Relaxed structures from a DFT study of W substituting for Rh at the Σ3 (112)[1-10] symmetric tilt grain boundary in CsCl-type RhAl

They can include metastable forms and reference structures, such as a clean host or a free molecule. Learned potentials proposed many of the starting structures, and made any amorphous part.

A periodic cell (Al96Rh95W), relaxed in r2SCAN with the first 24 atoms held:
192
Lattice="8.4246 5.159 0 -8.4246 5.159 0 0 0 29.5467" pbc="T T T"
Rh -2.107 2.631 0
Rh 2.106 2.631 0
Al -6.319 5.204 0
Al -2.106 5.204 0
Al 2.106 5.204 0
Al 6.318 5.204 0
Rh -2.106 7.79 0
Rh 2.106 7.79 0
Al 0 1.769 1.339
Al -4.212 6.928 1.339
Al 0 6.928 1.339
Al 4.212 6.928 1.339
Rh -4.213 4.329 1.374
Rh 0 4.329 1.374
Rh 4.213 4.329 1.374
Rh 0 9.488 1.374
Al 0 1.769 28.207
Rh -4.213 4.329 28.173
Rh 0 4.329 28.173
Rh 4.213 4.329 28.173
Al -4.212 6.928 28.207
Al 0 6.928 28.207
Al 4.212 6.928 28.207
Rh 0 9.488 28.173
Al -2.106 3.461 2.479
Al 2.107 3.461 2.48
Rh -6.318 6.055 2.509
Rh -2.105 6.054 2.51
Rh 2.107 6.054 2.509
Rh 6.32 6.054 2.509
Al -2.105 8.62 2.481
Al 2.107 8.62 2.48
Al 0.002 0.019 3.725
Al -4.211 5.178 3.725
Al 0.002 5.178 3.725
Al 4.215 5.178 3.726
Rh -4.211 2.592 3.774
Rh 0.001 2.592 3.774
Rh 4.213 2.592 3.774
Rh 0.002 7.752 3.774
Al -2.104 1.728 4.942
Al 2.108 1.729 4.943
Al -2.104 6.888 4.942
Al 2.109 6.887 4.943
Rh -6.316 4.313 4.953
Rh -2.104 4.312 4.952
Rh 2.109 4.313 4.953
Rh 6.321 4.312 4.952
Rh 0.004 0.862 6.173
Al -4.209 3.449 6.172
Al 0.004 3.449 6.172
Al 4.216 3.45 6.173
Rh -4.21 6.022 6.172
Rh 0.005 6.023 6.172
Rh 4.216 6.021 6.174
Al 0.003 8.609 6.173
Rh -2.102 2.581 7.383
Rh 2.111 2.584 7.383
Al -6.314 5.163 7.385
Al -2.101 5.162 7.378
Al 2.111 5.163 7.385
Al 6.323 5.162 7.384
Rh -2.101 7.743 7.381
Rh 2.111 7.743 7.383
Al 0.006 1.717 8.595
Rh -4.206 4.304 8.59
Rh 0.006 4.304 8.59
Rh 4.218 4.303 8.595
Al -4.208 6.877 8.595
Al 0.007 6.877 8.595
Al 4.218 6.876 8.595
Rh 0.005 9.461 8.595
Al -2.1 3.434 9.821
Al 2.113 3.439 9.827
Rh -6.313 6.013 9.813
Rh -2.099 6.011 9.803
Rh 2.113 6.013 9.813
Rh 6.325 6.013 9.812
Al -2.1 8.6 9.826
Al 2.114 8.598 9.827
Rh 0.011 2.574 10.989
Al -4.211 5.145 11.042
Al 0.013 5.145 11.042
Al 4.221 5.151 11.047
Rh -4.21 7.733 10.991
Rh 0.014 7.733 10.992
Rh 4.217 7.732 10.989
Al 0.006 10.31 11.047
Rh -2.098 4.257 12.243
Al -2.097 6.864 12.22
Al -2.097 1.703 12.289
Al 2.121 1.704 12.297
Rh -6.317 4.272 12.261
Rh 2.12 4.272 12.261
Rh 6.327 4.287 12.253
Al 2.108 6.863 12.297
Rh 0.018 0.858 13.399
Al -4.204 3.412 13.428
Al 0.009 3.411 13.428
Al 4.206 3.428 13.446
Rh -4.184 6.01 13.383
Rh -0.007 6.01 13.383
Rh 4.214 6.017 13.4
Al 0.021 8.585 13.448
Rh -2.096 2.506 14.773
Rh 2.075 2.55 14.773
Al -2.093 5.02 14.773
Al -6.277 5.139 14.773
Al 2.084 5.139 14.773
Al 6.33 5.075 14.773
W -2.1 7.587 14.774
Rh 2.159 7.709 14.774
Rh 0.018 0.858 16.147
Al -4.204 3.412 16.119
Al 0.009 3.411 16.119
Al 4.206 3.429 16.1
Rh 4.213 6.017 16.147
Al 0.021 8.585 16.099
Rh -4.184 6.011 16.163
Rh -0.007 6.01 16.164
Al 2.121 1.704 17.25
Al -2.098 1.703 17.258
Rh -6.317 4.272 17.285
Rh -2.098 4.257 17.304
Rh 2.12 4.272 17.286
Rh 6.327 4.286 17.294
Al -2.097 6.864 17.326
Al 2.108 6.863 17.25
Al -4.211 5.145 18.504
Al 0.013 5.145 18.505
Al 4.221 5.151 18.499
Al 0.006 10.31 18.499
Rh 0.011 2.574 18.557
Rh -4.21 7.732 18.555
Rh 0.014 7.733 18.555
Rh 4.217 7.732 18.558
Al -2.1 3.434 19.725
Al 2.112 3.439 19.72
Rh -6.313 6.013 19.733
Rh -2.099 6.011 19.744
Rh 2.114 6.013 19.733
Rh 6.326 6.013 19.734
Al -2.1 8.6 19.721
Al 2.113 8.598 19.72
Al 0.006 1.717 20.951
Rh -4.206 4.304 20.956
Rh 0.006 4.304 20.956
Rh 4.218 4.303 20.952
Al -4.208 6.877 20.951
Al 0.007 6.877 20.952
Al 4.218 6.876 20.951
Rh 0.005 9.461 20.952
Rh -2.101 2.581 22.164
Rh 2.111 2.583 22.163
Al -6.314 5.163 22.161
Al -2.101 5.161 22.169
Al 2.111 5.163 22.161
Al 6.323 5.162 22.163
Rh -2.101 7.742 22.166
Rh 2.111 7.742 22.163
Rh 0.004 0.862 23.373
Al -4.209 3.449 23.375
Al 0.004 3.449 23.375
Al 4.216 3.449 23.373
Rh -4.21 6.022 23.375
Rh 0.005 6.022 23.375
Rh 4.216 6.021 23.373
Al 0.003 8.608 23.373
Al -2.103 1.727 24.604
Al 2.108 1.728 24.604
Rh -6.316 4.312 24.593
Rh -2.104 4.312 24.594
Rh 2.109 4.312 24.594
Rh 6.321 4.312 24.595
Al -2.103 6.887 24.604
Al 2.109 6.887 24.604
Al 0.002 0.018 25.821
Rh -4.211 2.592 25.773
Rh 0.002 2.592 25.773
Rh 4.213 2.593 25.773
Al -4.211 5.178 25.821
Al 0.002 5.177 25.821
Al 4.215 5.177 25.821
Rh 0.002 7.751 25.773
Rh -6.318 6.054 27.037
Rh -2.105 6.054 27.037
Rh 2.107 6.054 27.037
Rh 6.319 6.054 27.038
Al -2.105 3.461 27.067
Al 2.107 3.461 27.066
Al -2.105 8.62 27.066
Al 2.107 8.62 27.067

A periodic cell (Al96Rh95W), relaxed in r2SCAN with the first 24 atoms held:
192
Lattice="8.4246 5.159 0 -8.4246 5.159 0 0 0 29.5467" pbc="T T T"
Rh -2.107 2.631 0
Rh 2.106 2.631 0
Al -6.319 5.204 0
Al -2.106 5.204 0
Al 2.106 5.204 0
Al 6.318 5.204 0
Rh -2.106 7.79 0
Rh 2.106 7.79 0
Al 0 1.769 1.339
Al -4.212 6.928 1.339
Al 0 6.928 1.339
Al 4.212 6.928 1.339
Rh -4.213 4.329 1.374
Rh 0 4.329 1.374
Rh 4.213 4.329 1.374
Rh 0 9.488 1.374
Al 0 1.769 28.207
Rh -4.213 4.329 28.173
Rh 0 4.329 28.173
Rh 4.213 4.329 28.173
Al -4.212 6.928 28.207
Al 0 6.928 28.207
Al 4.212 6.928 28.207
Rh 0 9.488 28.173
Al -2.105 3.456 2.48
Al 2.107 3.456 2.48
Rh -6.318 6.049 2.509
Rh -2.105 6.049 2.509
Rh 2.107 6.049 2.509
Rh 6.32 6.05 2.509
Al -2.105 8.615 2.48
Al 2.107 8.615 2.481
Al 0.002 0.01 3.726
Al -4.21 5.168 3.726
Al 0.002 5.168 3.726
Al 4.215 5.168 3.725
Rh -4.211 2.583 3.774
Rh 0.001 2.583 3.773
Rh 4.214 2.582 3.772
Rh 0.002 7.742 3.773
Al -2.103 1.715 4.943
Al 2.109 1.715 4.943
Al -2.104 6.874 4.943
Al 2.109 6.874 4.943
Rh -6.316 4.299 4.953
Rh -2.103 4.299 4.952
Rh 2.109 4.299 4.95
Rh 6.321 4.299 4.951
Rh 0.004 0.845 6.172
Al -4.208 3.431 6.172
Al 0.004 3.431 6.172
Al 4.216 3.431 6.17
Rh -4.208 6.003 6.172
Rh 0.004 6.004 6.172
Rh 4.216 6.003 6.172
Al 0.003 8.59 6.173
Rh -2.1 2.561 7.382
Rh 2.112 2.564 7.379
Al -6.313 5.141 7.386
Al -2.101 5.141 7.385
Al 2.111 5.141 7.383
Al 6.324 5.141 7.383
Rh -2.102 7.722 7.38
Rh 2.111 7.72 7.381
Al 0.009 1.689 8.595
Rh -4.206 4.273 8.591
Rh 0.008 4.275 8.592
Rh 4.219 4.276 8.592
Al -4.207 6.85 8.597
Al 0.004 6.849 8.595
Al 4.218 6.847 8.59
Rh 0.005 9.433 8.592
Al -2.091 3.408 9.832
Al 2.117 3.406 9.828
Rh -6.312 5.983 9.805
Rh -2.098 5.983 9.805
Rh 2.11 5.983 9.808
Rh 6.329 5.983 9.808
Al -2.103 8.566 9.828
Al 2.105 8.567 9.832
Rh 0.02 2.531 10.994
Al -4.204 5.109 11.028
Al 0 5.109 11.043
Al 4.22 5.11 11.036
Rh -4.205 7.696 10.994
Rh -0.004 7.69 10.993
Rh 4.22 7.687 10.979
Al 0.016 10.268 11.043
Al -2.093 1.674 12.283
Al 2.124 1.676 12.302
Rh -6.321 4.227 12.255
Rh -2.086 4.225 12.255
Rh 6.334 4.25 12.253
Rh 2.107 4.251 12.253
Al -2.107 6.835 12.301
Al 2.111 6.834 12.284
Rh 0.002 0.812 13.397
Al -4.203 3.298 13.399
Al 0.014 3.363 13.43
Al 4.22 3.374 13.414
Rh 4.222 5.948 13.395
Rh 0.017 5.972 13.396
Al 0.003 8.522 13.429
W -4.203 5.903 13.564
Rh -2.089 2.511 14.771
Rh 2.089 2.561 14.81
Al -6.399 5.104 14.798
Al -2.005 5.103 14.797
Al 2.108 5.116 14.775
Al 6.338 5.116 14.774
Rh -2.072 7.719 14.808
Rh 2.109 7.67 14.772
Al 0 3.431 16.12
Al 4.22 3.435 16.107
Al -4.204 3.459 16.058
Rh 4.221 6.028 16.147
Al 0.017 8.59 16.119
Rh 0.006 0.87 16.168
Rh -4.203 6.046 16.152
Rh 0.012 6.03 16.168
Al -2.109 1.737 17.258
Al 2.115 1.741 17.266
Rh -6.296 4.308 17.29
Rh -2.114 4.308 17.291
Rh 2.114 4.304 17.298
Rh 6.326 4.304 17.297
Al -2.099 6.901 17.266
Al 2.125 6.896 17.258
Al 0.007 0.015 18.509
Rh -4.205 2.606 18.544
Al -4.206 5.174 18.527
Al 0.007 5.174 18.508
Al 4.219 5.177 18.502
Rh 0.001 2.603 18.556
Rh 4.219 2.601 18.563
Rh 0.013 7.761 18.556
Al -2.102 3.461 19.724
Al 2.112 3.463 19.724
Rh -6.315 6.038 19.737
Rh -2.097 6.038 19.737
Rh 2.113 6.039 19.734
Rh 6.324 6.039 19.734
Al -2.1 8.623 19.724
Al 2.114 8.62 19.725
Al 4.218 6.899 20.947
Al 0.004 1.738 20.954
Rh -4.207 4.325 20.959
Rh 0.005 4.324 20.954
Rh 4.218 4.328 20.956
Al -4.207 6.901 20.956
Al 0.007 6.897 20.954
Rh 0.006 9.483 20.954
Rh -2.103 2.602 22.165
Rh 2.11 2.602 22.165
Al -6.316 5.181 22.165
Al -2.1 5.181 22.166
Al 2.111 5.182 22.164
Al 6.322 5.181 22.163
Rh -2.101 7.761 22.165
Rh 2.112 7.761 22.165
Rh 0.003 0.877 23.375
Al -4.209 3.464 23.378
Al 0.003 3.464 23.376
Al 4.216 3.465 23.376
Rh -4.209 6.037 23.375
Rh 0.004 6.036 23.375
Rh 4.216 6.037 23.374
Al 0.004 8.623 23.375
Al -2.104 1.74 24.605
Al 2.108 1.74 24.605
Rh -6.316 4.324 24.595
Rh -2.104 4.324 24.595
Rh 2.109 4.324 24.595
Rh 6.321 4.324 24.595
Al -2.104 6.899 24.604
Al 2.109 6.899 24.605
Al 0.001 0.026 25.822
Rh -4.211 2.6 25.774
Rh 0.001 2.601 25.773
Rh 4.214 2.6 25.773
Al -4.211 5.185 25.822
Al 0.002 5.185 25.822
Al 4.214 5.186 25.822
Rh 0.002 7.76 25.773
Rh -6.318 6.059 27.038
Rh -2.105 6.059 27.038
Rh 2.107 6.059 27.038
Rh 6.319 6.059 27.038
Al -2.105 3.465 27.067
Al 2.107 3.466 27.067
Al -2.105 8.625 27.067
Al 2.107 8.624 27.067

A periodic cell (Al96Rh95W), relaxed in r2SCAN with the first 24 atoms held:
192
Lattice="8.4246 5.159 0 -8.4246 5.159 0 0 0 29.5467" pbc="T T T"
Rh -2.107 2.631 0
Rh 2.106 2.631 0
Al -6.319 5.204 0
Al -2.106 5.204 0
Al 2.106 5.204 0
Al 6.318 5.204 0
Rh -2.106 7.79 0
Rh 2.106 7.79 0
Al 0 1.769 1.339
Al -4.212 6.928 1.339
Al 0 6.928 1.339
Al 4.212 6.928 1.339
Rh -4.213 4.329 1.374
Rh 0 4.329 1.374
Rh 4.213 4.329 1.374
Rh 0 9.488 1.374
Al 0 1.769 28.207
Rh -4.213 4.329 28.173
Rh 0 4.329 28.173
Rh 4.213 4.329 28.173
Al -4.212 6.928 28.207
Al 0 6.928 28.207
Al 4.212 6.928 28.207
Rh 0 9.488 28.173
Al -2.105 3.461 2.48
Al 2.107 3.46 2.48
Rh -6.317 6.053 2.508
Rh -2.105 6.054 2.509
Rh 2.107 6.054 2.508
Rh 6.32 6.053 2.508
Al -2.105 8.619 2.481
Al 2.107 8.619 2.48
Al 0.002 0.017 3.725
Al -4.21 5.176 3.725
Al 0.002 5.177 3.725
Al 4.215 5.176 3.725
Rh -4.211 2.591 3.771
Rh 0.002 2.591 3.771
Rh 4.214 2.59 3.773
Rh 0.002 7.75 3.773
Al -2.103 1.727 4.94
Al 2.108 1.725 4.943
Rh -6.316 4.31 4.95
Rh -2.103 4.312 4.948
Al -2.103 6.886 4.945
Al 2.109 6.884 4.943
Rh 2.11 4.31 4.95
Rh 6.321 4.309 4.952
Rh 0.003 0.859 6.167
Al -4.209 3.447 6.17
Al 0.005 3.447 6.17
Al 4.217 3.445 6.173
Rh -4.208 6.018 6.171
Rh 0.005 6.018 6.171
Rh 4.217 6.019 6.167
Al 0.004 8.603 6.173
Rh -2.101 2.588 7.367
Rh 2.109 2.575 7.377
Al -6.316 5.155 7.383
Al -2.101 5.16 7.384
Al 2.114 5.155 7.383
Al 6.323 5.161 7.386
Rh -2.101 7.736 7.385
Rh 2.114 7.734 7.377
Al 0 1.711 8.593
Rh -4.209 4.295 8.589
Rh 0.009 4.295 8.589
Rh 4.215 4.292 8.582
Al -4.21 6.867 8.6
Al 0.01 6.867 8.6
Al 4.225 6.869 8.593
Rh 0.009 9.451 8.583
Al -2.099 3.43 9.823
Al 2.115 3.425 9.826
Rh -6.324 5.996 9.803
Rh -2.1 5.998 9.806
Rh 2.126 5.996 9.803
Rh 6.325 6.032 9.778
Al -2.099 8.59 9.828
Al 2.111 8.584 9.826
Rh 0.014 2.575 10.993
Al -8.406 5.148 11.041
Al -4.21 5.145 11.043
Al 0.012 5.145 11.043
Al 4.208 5.148 11.041
Rh -4.238 7.701 10.986
Rh 0.041 7.7 10.986
Rh 4.213 7.735 10.993
Al -2.099 1.722 12.297
Al 2.121 1.704 12.289
Rh -6.302 4.272 12.264
Rh -2.098 4.271 12.257
Rh 2.105 4.27 12.264
W 6.326 4.287 12.278
Al -2.098 6.854 12.295
Al 2.107 6.863 12.289
Rh 0.054 0.877 13.418
Al -4.209 3.396 13.433
Al 0.011 3.396 13.433
Al 4.208 3.384 13.449
Rh -4.206 5.976 13.415
Rh 0.011 5.977 13.415
Rh 4.173 6.035 13.418
Al 0.021 8.544 13.448
Rh -2.098 2.546 14.787
Rh 2.131 2.541 14.794
Al -6.306 5.125 14.776
Al -2.096 5.108 14.777
Al 2.112 5.125 14.776
Al 6.328 5.105 14.773
Rh -2.098 7.641 14.825
Rh 2.098 7.7 14.795
Rh 0.009 0.834 16.148
Al -4.206 3.395 16.115
Al 0.009 3.394 16.114
Al 4.233 3.394 16.124
Rh 4.221 5.994 16.148
Al -0.005 8.552 16.123
Rh -4.201 5.99 16.162
Rh 0.007 5.989 16.162
Al -2.098 1.706 17.256
Al 2.114 1.706 17.26
Rh -6.314 4.273 17.294
Rh -2.099 4.269 17.301
Rh 2.117 4.273 17.294
Rh 6.326 4.282 17.298
Al -2.098 6.861 17.279
Al 2.114 6.864 17.261
Al -4.207 5.146 18.51
Al 0.008 5.146 18.51
Al 4.22 5.152 18.506
Al 0.006 10.311 18.506
Rh -4.206 2.576 18.556
Rh 0.008 2.576 18.556
Rh -4.205 7.734 18.559
Rh 0.007 7.734 18.558
Al -2.1 3.439 19.726
Al 2.112 3.44 19.724
Rh -6.313 6.015 19.735
Rh -2.1 6.015 19.74
Rh 2.113 6.015 19.735
Rh 6.325 6.018 19.739
Al -2.1 8.6 19.726
Al 2.113 8.599 19.724
Al 0.005 1.72 20.954
Rh -4.207 4.306 20.957
Rh 0.005 4.306 20.957
Rh 4.217 4.305 20.956
Al -4.207 6.878 20.955
Al 0.006 6.878 20.955
Al 4.218 6.878 20.954
Rh 0.005 9.464 20.955
Rh -2.102 2.586 22.168
Rh 2.11 2.584 22.165
Al -6.314 5.164 22.165
Al -2.102 5.164 22.167
Al 2.111 5.164 22.165
Al 6.323 5.165 22.165
Rh -2.102 7.745 22.167
Rh 2.11 7.744 22.165
Rh 0.004 0.864 23.375
Al -4.209 3.451 23.376
Al 0.004 3.451 23.376
Al 4.215 3.451 23.375
Rh -4.209 6.024 23.376
Rh 0.004 6.024 23.376
Rh 4.216 6.023 23.375
Al 0.004 8.61 23.376
Al -2.104 1.729 24.605
Al 2.108 1.729 24.605
Rh -6.316 4.313 24.595
Rh -2.103 4.314 24.597
Rh 2.109 4.314 24.595
Rh 6.321 4.314 24.596
Al -2.104 6.889 24.605
Al 2.109 6.889 24.605
Al 0.002 0.02 25.822
Rh -4.211 2.593 25.774
Rh 0.002 2.593 25.774
Rh 4.214 2.594 25.774
Al -4.21 5.178 25.822
Al 0.002 5.179 25.822
Al 4.214 5.178 25.822
Rh 0.002 7.753 25.774
Rh -6.317 6.055 27.038
Rh -2.105 6.055 27.038
Rh 2.107 6.055 27.038
Rh 6.319 6.055 27.038
Al -2.106 3.462 27.068
Al 2.107 3.462 27.067
Al -2.105 8.621 27.067
Al 2.107 8.621 27.067

A slab (Al96Rh95W), relaxed in r2SCAN with the first 24 atoms held:
192
Lattice="8.4246 5.159 0 -8.4246 5.159 0 0 0 41.01" pbc="T T F"
Rh -4.213 4.344 18.525
Rh 0 4.344 18.525
Rh 4.213 4.344 18.525
Rh 0 9.503 18.525
Al 0 1.785 18.557
Al -4.212 6.944 18.557
Al 0 6.944 18.557
Al 4.212 6.944 18.557
Rh -2.107 2.648 19.896
Rh 2.106 2.648 19.896
Al -6.319 5.22 19.896
Al -2.106 5.22 19.896
Al 2.106 5.22 19.896
Al 6.318 5.22 19.896
Rh -2.106 7.807 19.896
Rh 2.106 7.807 19.896
Al 0 1.784 21.236
Al -4.212 6.943 21.236
Al 0 6.943 21.236
Al 4.212 6.943 21.236
Rh -4.213 4.344 21.27
Rh 0 4.344 21.27
Rh 4.213 4.344 21.27
Rh 0 9.503 21.27
Al -4.217 3.424 6.514
Al -0.005 3.424 6.514
Al 4.207 3.424 6.514
Al -0.005 8.583 6.514
Rh -0.005 0.834 6.589
Rh -4.217 5.994 6.589
Rh -0.005 5.993 6.589
Rh 4.207 5.994 6.589
Al -2.112 1.676 7.527
Al 2.101 1.676 7.527
Al -2.112 6.835 7.527
Al 2.1 6.835 7.527
Rh -6.323 4.232 7.653
Rh -2.111 4.232 7.653
Rh 2.101 4.232 7.653
Rh 6.314 4.232 7.653
Rh -0.007 2.569 8.915
Al -4.219 5.154 8.859
Al -0.006 5.154 8.859
Al 4.206 5.154 8.859
Al 8.418 5.154 8.859
Rh -4.219 7.728 8.915
Rh -0.007 7.728 8.915
Rh 4.206 7.728 8.915
Al -2.113 3.441 10.039
Al 2.1 3.441 10.039
Al -2.113 8.6 10.039
Al 2.1 8.6 10.039
Rh -6.325 6.024 10.101
Rh -2.112 6.024 10.101
Rh 2.1 6.024 10.101
Rh 6.312 6.024 10.101
Al -0.006 1.723 11.295
Rh -4.218 4.302 11.305
Rh -0.006 4.302 11.305
Rh 4.206 4.302 11.305
Al -4.218 6.882 11.295
Al -0.006 6.882 11.295
Al 4.207 6.882 11.295
Rh -0.006 9.461 11.305
Rh -2.111 2.6 12.523
Rh 2.101 2.6 12.523
Al -6.323 5.172 12.501
Al -2.111 5.172 12.501
Al 2.101 5.172 12.501
Al 6.314 5.172 12.501
Rh -2.111 7.759 12.523
Rh 2.101 7.759 12.523
Rh -0.004 0.875 13.722
Al -4.216 3.462 13.721
Al -0.004 3.462 13.721
Al 4.208 3.462 13.721
Rh -4.216 6.033 13.722
Rh -0.004 6.034 13.722
Rh 4.208 6.033 13.722
Al -0.004 8.621 13.721
Al -2.109 1.743 14.948
Al 2.103 1.743 14.948
Rh -6.321 4.329 14.946
Rh -2.109 4.329 14.946
Rh 2.103 4.329 14.946
Rh 6.315 4.33 14.946
Al -2.109 6.902 14.948
Al 2.103 6.902 14.948
Rh -4.214 2.607 16.123
Rh -0.002 2.607 16.124
Rh 4.21 2.607 16.124
Rh -0.002 7.766 16.123
Al -0.002 0.033 16.169
Al -4.215 5.192 16.169
Al -0.002 5.192 16.169
Al 4.21 5.192 16.169
Al -2.107 3.476 17.414
Al 2.105 3.476 17.414
Rh -6.319 6.069 17.387
Rh -2.107 6.069 17.387
Rh 2.105 6.069 17.387
Rh 6.317 6.069 17.387
Al -2.107 8.635 17.414
Al 2.105 8.635 17.414
Al -2.107 3.476 22.377
Al 2.105 3.476 22.377
Rh -6.319 6.069 22.406
Rh -2.107 6.069 22.406
Rh 2.105 6.069 22.407
Rh 6.317 6.069 22.407
Al -2.107 8.635 22.377
Al 2.105 8.634 22.377
Al -0.002 0.034 23.624
Al -4.215 5.193 23.625
Al -0.002 5.193 23.624
Al 4.21 5.193 23.626
Rh -4.214 2.608 23.674
Rh -0.002 2.608 23.67
Rh 4.21 2.609 23.671
Rh -0.001 7.767 23.67
Al -2.11 1.743 24.842
Al 2.103 1.743 24.84
Rh 2.103 4.327 24.85
Al -2.109 6.902 24.84
Al 2.104 6.901 24.842
Rh -6.321 4.326 24.85
Rh -2.109 4.326 24.85
Rh 6.316 4.328 24.85
Rh -0.005 0.879 26.069
Al -4.216 3.466 26.078
Al -0.004 3.464 26.074
Al 4.208 3.466 26.076
Rh -4.216 6.041 26.07
Rh -0.004 6.038 26.069
Rh 4.208 6.037 26.077
Al -0.004 8.623 26.073
Rh -2.111 2.596 27.282
Rh 2.101 2.597 27.277
Al -6.323 5.174 27.276
Al -2.112 5.174 27.276
Al 2.102 5.175 27.282
Al 6.312 5.175 27.283
Rh -2.111 7.756 27.277
Rh 2.101 7.754 27.282
Al -0.008 1.729 28.502
Rh -4.219 4.324 28.491
Rh -0.005 4.316 28.489
Rh 4.206 4.313 28.501
Al -4.218 6.894 28.517
Al -0.004 6.888 28.502
Al 4.206 6.895 28.517
Rh -0.007 9.476 28.489
Al -2.12 3.446 29.72
Al 2.104 3.441 29.716
Rh -6.328 6.02 29.688
Rh -2.11 6.02 29.687
Rh 2.099 6.02 29.704
Rh 6.312 6.02 29.703
Al -2.118 8.6 29.716
Al 2.106 8.605 29.72
Rh -4.219 2.599 30.907
Rh -0.017 2.578 30.899
Rh -4.22 7.732 30.933
Rh 0.002 7.736 30.899
Al -4.22 5.177 31.008
Al -0.017 5.151 30.971
Al 4.205 5.161 30.973
Al 0.001 10.31 30.971
Al -2.115 1.714 32.143
Al 2.072 1.698 32.097
Rh -6.315 4.284 32.115
Rh -2.127 4.284 32.116
Rh 2.082 4.283 32.103
Rh 6.328 4.283 32.103
Al -2.087 6.857 32.096
Al 2.1 6.872 32.142
Rh 4.205 5.995 33.341
Rh -0.012 0.77 33.365
Al -0.005 3.361 33.444
Rh -0.001 5.928 33.366
Al -0.01 8.52 33.446
Al -4.22 3.428 33.539
Al 4.204 3.564 33.511
W -4.219 6.118 33.595
Rh 2.132 2.42 34.396
Rh -2.093 2.5 34.43
Rh -2.146 7.58 34.394
Rh 2.079 7.659 34.428
Al 2.118 5.109 34.51
Al 6.294 5.108 34.511
Al -6.447 5.016 34.593
Al -1.991 5.017 34.594
